Relaxed structures from a DFT study of the reaction H(g) + Cl* → HCl(g) (abstraction by a radical) at a surface Si atom on Cl-covered Si(001)-2×1

They can include metastable forms and reference structures, such as a clean host or a free molecule. Learned potentials proposed many of the starting structures, and made any amorphous part.

A slab (Cl16H32Si112), relaxed in r2SCAN+rVV10 with the first 64 atoms held:
160
Lattice="15.3748 0 0 0 15.3748 0 0 0 25" pbc="T T F"
H 1.922 0.789 6
H 5.766 0.789 6
H 9.609 0.789 6
H 13.453 0.789 6
H 1.922 3.055 6
H 5.766 3.055 6
H 9.609 3.055 6
H 13.453 3.055 6
H 1.922 4.633 6
H 5.766 4.633 6
H 9.609 4.633 6
H 13.453 4.633 6
H 1.922 6.899 6
H 5.766 6.899 6
H 9.609 6.899 6
H 13.453 6.899 6
H 1.922 8.476 6
H 5.766 8.476 6
H 9.609 8.476 6
H 13.453 8.476 6
H 1.922 10.742 6
H 5.766 10.742 6
H 9.609 10.742 6
H 13.453 10.742 6
H 1.922 12.32 6
H 5.766 12.32 6
H 9.609 12.32 6
H 13.453 12.32 6
H 1.922 14.586 6
H 5.766 14.586 6
H 9.609 14.586 6
H 13.453 14.586 6
Si 1.922 1.922 6.968
Si 5.766 1.922 6.968
Si 9.609 1.922 6.968
Si 13.453 1.922 6.968
Si 1.922 5.766 6.968
Si 5.766 5.766 6.968
Si 9.609 5.766 6.968
Si 13.453 5.766 6.968
Si 1.922 9.609 6.968
Si 5.766 9.609 6.968
Si 9.609 9.609 6.968
Si 13.453 9.609 6.968
Si 1.922 13.453 6.968
Si 5.766 13.453 6.968
Si 9.609 13.453 6.968
Si 13.453 13.453 6.968
Si 0 1.922 8.327
Si 3.844 1.922 8.327
Si 7.687 1.922 8.327
Si 11.531 1.922 8.327
Si 0 5.766 8.327
Si 3.844 5.766 8.327
Si 7.687 5.766 8.327
Si 11.531 5.766 8.327
Si 0 9.609 8.327
Si 3.844 9.609 8.327
Si 7.687 9.609 8.327
Si 11.531 9.609 8.327
Si 0 13.453 8.327
Si 3.844 13.453 8.327
Si 7.687 13.453 8.327
Si 11.531 13.453 8.327
Si 3.874 0 9.684
Si 7.657 0 9.684
Si 11.562 0 9.684
Si 15.344 0 9.684
Si 3.874 3.844 9.684
Si 7.657 3.844 9.684
Si 11.562 3.844 9.684
Si 15.344 3.844 9.684
Si 3.875 7.687 9.684
Si 7.657 7.687 9.684
Si 11.562 7.687 9.684
Si 15.344 7.687 9.684
Si 3.874 11.531 9.684
Si 7.657 11.531 9.684
Si 11.562 11.531 9.684
Si 15.344 11.531 9.684
Si 1.922 0 10.964
Si 9.609 0 10.964
Si 1.922 3.843 10.964
Si 9.609 3.844 10.964
Si 1.922 7.687 10.964
Si 9.61 7.687 10.964
Si 1.922 11.531 10.964
Si 9.609 11.531 10.964
Si 5.766 0 11.119
Si 13.453 0 11.119
Si 5.766 3.844 11.119
Si 13.453 3.844 11.119
Si 5.766 7.687 11.119
Si 13.453 7.688 11.119
Si 5.766 11.531 11.119
Si 13.453 11.531 11.119
Si 1.922 1.922 12.287
Si 9.609 1.922 12.286
Si 1.922 5.765 12.286
Si 9.609 5.766 12.286
Si 1.922 9.609 12.286
Si 9.61 9.609 12.286
Si 1.922 13.453 12.286
Si 9.61 13.453 12.286
Si 5.766 1.922 12.516
Si 13.453 1.922 12.516
Si 5.766 5.766 12.516
Si 13.453 5.766 12.516
Si 5.766 9.609 12.516
Si 13.453 9.609 12.517
Si 5.765 13.453 12.516
Si 13.453 13.453 12.516
Si 0.093 1.922 13.768
Si 3.751 1.922 13.768
Si 7.78 1.922 13.767
Si 11.438 1.922 13.767
Si 0.093 5.765 13.767
Si 3.751 5.765 13.767
Si 7.78 5.765 13.768
Si 11.438 5.766 13.767
Si 0.093 9.609 13.768
Si 3.751 9.61 13.767
Si 7.781 9.609 13.767
Si 11.439 9.609 13.768
Si 0.093 13.452 13.768
Si 3.751 13.453 13.767
Si 7.78 13.453 13.767
Si 11.438 13.453 13.768
Si 0.712 0 14.981
Si 3.131 0 14.981
Si 8.4 0 14.981
Si 10.819 0 14.981
Si 0.712 3.844 14.981
Si 3.131 3.844 14.981
Si 8.4 3.844 14.981
Si 10.819 3.844 14.981
Si 0.712 7.687 14.981
Si 3.132 7.687 14.98
Si 8.4 7.687 14.981
Si 10.819 7.687 14.981
Si 0.713 11.531 14.981
Si 3.132 11.531 14.981
Si 8.4 11.531 14.98
Si 10.819 11.531 14.981
Cl 0.008 0 16.915
Cl 3.835 0.001 16.916
Cl 11.522 0.002 16.916
Cl 0.009 3.843 16.915
Cl 3.834 3.843 16.916
Cl 7.697 3.843 16.916
Cl 11.523 3.844 16.915
Cl 0.009 7.687 16.915
Cl 3.836 7.689 16.914
Cl 7.697 7.686 16.916
Cl 11.522 7.688 16.916
Cl 0.01 11.53 16.916
Cl 3.835 11.531 16.915
Cl 7.695 11.531 16.915
Cl 11.522 11.531 16.916
Cl 7.696 15.373 16.915

A slab (Cl15H32Si112, net moment 1 μB), relaxed in r2SCAN+rVV10 with the first 64 atoms held:
159
Lattice="15.3748 0 0 0 15.3748 0 0 0 25" pbc="T T F"
H 1.922 0.789 6
H 5.766 0.789 6
H 9.609 0.789 6
H 13.453 0.789 6
H 1.922 3.055 6
H 5.766 3.055 6
H 9.609 3.055 6
H 13.453 3.055 6
H 1.922 4.633 6
H 5.766 4.633 6
H 9.609 4.633 6
H 13.453 4.633 6
H 1.922 6.899 6
H 5.766 6.899 6
H 9.609 6.899 6
H 13.453 6.899 6
H 1.922 8.476 6
H 5.766 8.476 6
H 9.609 8.476 6
H 13.453 8.476 6
H 1.922 10.742 6
H 5.766 10.742 6
H 9.609 10.742 6
H 13.453 10.742 6
H 1.922 12.32 6
H 5.766 12.32 6
H 9.609 12.32 6
H 13.453 12.32 6
H 1.922 14.586 6
H 5.766 14.586 6
H 9.609 14.586 6
H 13.453 14.586 6
Si 1.922 1.922 6.968
Si 5.766 1.922 6.968
Si 9.609 1.922 6.968
Si 13.453 1.922 6.968
Si 1.922 5.766 6.968
Si 5.766 5.766 6.968
Si 9.609 5.766 6.968
Si 13.453 5.766 6.968
Si 1.922 9.609 6.968
Si 5.766 9.609 6.968
Si 9.609 9.609 6.968
Si 13.453 9.609 6.968
Si 1.922 13.453 6.968
Si 5.766 13.453 6.968
Si 9.609 13.453 6.968
Si 13.453 13.453 6.968
Si 0 1.922 8.327
Si 3.844 1.922 8.327
Si 7.687 1.922 8.327
Si 11.531 1.922 8.327
Si 0 5.766 8.327
Si 3.844 5.766 8.327
Si 7.687 5.766 8.327
Si 11.531 5.766 8.327
Si 0 9.609 8.327
Si 3.844 9.609 8.327
Si 7.687 9.609 8.327
Si 11.531 9.609 8.327
Si 0 13.453 8.327
Si 3.844 13.453 8.327
Si 7.687 13.453 8.327
Si 11.531 13.453 8.327
Si 3.874 0 9.684
Si 7.657 0 9.684
Si 11.56 0 9.685
Si 15.343 0 9.684
Si 3.875 3.844 9.684
Si 7.659 3.843 9.683
Si 11.564 3.843 9.683
Si 15.344 3.844 9.684
Si 3.874 7.687 9.684
Si 7.657 7.687 9.684
Si 11.559 7.687 9.686
Si 15.342 7.687 9.684
Si 3.875 11.531 9.685
Si 7.658 11.532 9.683
Si 11.564 11.531 9.683
Si 15.344 11.531 9.684
Si 1.921 0 10.963
Si 9.607 0 10.966
Si 1.921 3.843 10.963
Si 9.611 3.841 10.962
Si 1.92 7.687 10.963
Si 9.607 7.687 10.968
Si 1.921 11.532 10.963
Si 9.611 11.534 10.962
Si 5.766 0 11.119
Si 13.452 0 11.119
Si 5.768 3.843 11.118
Si 13.454 3.845 11.12
Si 5.765 7.687 11.117
Si 13.451 7.687 11.121
Si 5.768 11.532 11.118
Si 13.454 11.53 11.12
Si 1.921 1.922 12.285
Si 9.607 1.922 12.288
Si 1.919 5.765 12.285
Si 9.608 5.763 12.287
Si 1.919 9.609 12.285
Si 9.608 9.611 12.287
Si 1.921 13.453 12.286
Si 9.607 13.452 12.288
Si 5.766 1.922 12.517
Si 13.452 1.922 12.516
Si 5.767 5.766 12.513
Si 13.451 5.766 12.52
Si 5.767 9.609 12.513
Si 13.451 9.608 12.52
Si 5.766 13.453 12.517
Si 13.452 13.453 12.516
Si 0.092 1.922 13.767
Si 3.75 1.922 13.766
Si 7.778 1.922 13.772
Si 11.437 1.922 13.768
Si 0.093 5.767 13.771
Si 3.751 5.763 13.761
Si 7.778 5.769 13.767
Si 11.434 5.766 13.769
Si 0.093 9.607 13.77
Si 3.751 9.612 13.761
Si 7.778 9.605 13.767
Si 11.434 9.61 13.769
Si 0.092 13.453 13.767
Si 3.75 13.453 13.767
Si 7.778 13.452 13.772
Si 11.437 13.453 13.767
Si 0.712 0 14.981
Si 3.131 0 14.98
Si 8.4 0 14.983
Si 10.819 0 14.981
Si 0.712 3.843 14.98
Si 3.131 3.844 14.979
Si 8.397 3.849 14.979
Si 10.817 3.843 14.981
Si 0.722 7.687 14.986
Si 3.142 7.688 14.972
Si 8.411 7.688 14.954
Si 10.81 7.688 14.982
Si 0.712 11.531 14.98
Si 3.131 11.531 14.979
Si 8.397 11.526 14.979
Si 10.817 11.532 14.981
Cl 0.009 -0.001 16.916
Cl 3.835 0.001 16.915
Cl 7.699 -0.001 16.919
Cl 11.524 0 16.915
Cl 0.01 3.842 16.916
Cl 3.834 3.845 16.914
Cl 11.518 3.841 16.917
Cl 7.697 3.884 16.918
Cl 0.033 7.687 16.926
Cl 3.887 7.688 16.895
Cl 11.566 7.688 16.901
Cl 0.01 11.532 16.916
Cl 3.832 11.531 16.915
Cl 7.697 11.489 16.918
Cl 11.52 11.534 16.916
